Relaxed point defects in Ta2Al4C5 (R-3m)

Each is one defect in a periodic cell, named by the atoms that it adds and removes. Nearby atoms may have rearranged, and its site needn't be the most stable one. Unless it was free, the lattice is the bulk crystal's, which may come from another functional.

One interstitial Se atom (Al28C35SeTa14), relaxed in r2SCAN with the lattice free:
78
Lattice="8.2033 2.8361 0.0356 1.6312 8.5356 0.0255 -16.3429 -18.9217 13.4252" pbc="T T T"
C 0.025 0.015 0.038
C 1.664 2.898 0.073
C 4.937 2.859 0.053
C 3.308 5.699 0.067
C 6.622 5.671 0.088
C 4.959 8.554 0.101
C 8.245 8.554 0.067
Ta 0.015 1.927 1.222
Ta 3.32 1.926 1.245
Ta 1.623 4.73 1.228
Ta 6.576 1.921 1.257
Ta 4.932 4.717 1.251
Ta 3.325 7.606 1.284
Ta 6.581 7.57 1.273
C 0.032 -1.865 2.607
C -1.625 0.955 2.619
C 1.668 0.952 2.637
C 4.957 0.96 2.643
C 0.025 3.808 2.634
C 3.306 3.809 2.649
C 4.957 6.652 2.655
Al -1.601 -2.823 3.488
Al 1.668 -2.829 3.497
Al -3.263 0.012 3.526
Al 0.017 0.022 3.521
Al 3.316 0.016 3.525
Al -1.624 2.845 3.516
Al 1.664 2.848 3.523
C -3.255 -5.692 5.433
C -4.912 -2.839 5.409
C -1.59 -2.846 5.412
C 1.671 -2.81 5.419
C 1.639 2.838 5.448
C -3.275 0.009 5.453
C 0.007 0.019 5.465
Al -6.567 -7.55 5.731
Al -4.879 -4.732 5.704
Al -1.625 -4.74 5.697
Al 0.03 -1.869 5.721
Al 1.654 0.947 5.749
Al -3.251 -1.916 5.762
Al -1.629 0.956 5.777
Al -8.224 -8.543 7.528
Al -6.533 -5.622 7.517
Al -4.914 -8.532 7.552
Al -3.264 -5.693 7.646
Al -4.939 -2.856 7.554
Al -1.567 -2.859 7.553
Al 0.014 0.013 7.684
C -6.612 -7.521 7.799
C -3.249 -1.969 7.829
C -8.168 -10.413 7.996
C -8.175 -4.727 8.005
C -4.896 -4.736 8.001
C -3.274 -7.591 8.066
C -1.628 -4.73 8.05
Al -4.864 -11.052 9.671
Al -7.092 -7.203 9.66
Al -9.845 -13.159 9.928
Al -4.955 -4.829 9.947
Al -8.125 -10.413 9.955
Al -11.306 -10.329 9.993
Se -5.558 -8.882 9.996
Al -9.85 -7.616 9.965
C -11.44 -14.182 10.846
C -6.518 -11.5 10.874
C -9.727 -11.327 10.896
C -11.45 -8.468 10.901
C -8.258 -8.463 10.9
C -6.564 -5.675 10.884
C -12.703 -11.136 11.31
Ta -13.069 -15.118 12.277
Ta -9.789 -15.147 12.277
Ta -11.294 -12.297 12.34
Ta -8.088 -12.297 12.263
Ta -9.751 -9.401 12.329
Ta -6.43 -9.401 12.338
Ta -13.029 -9.336 12.359
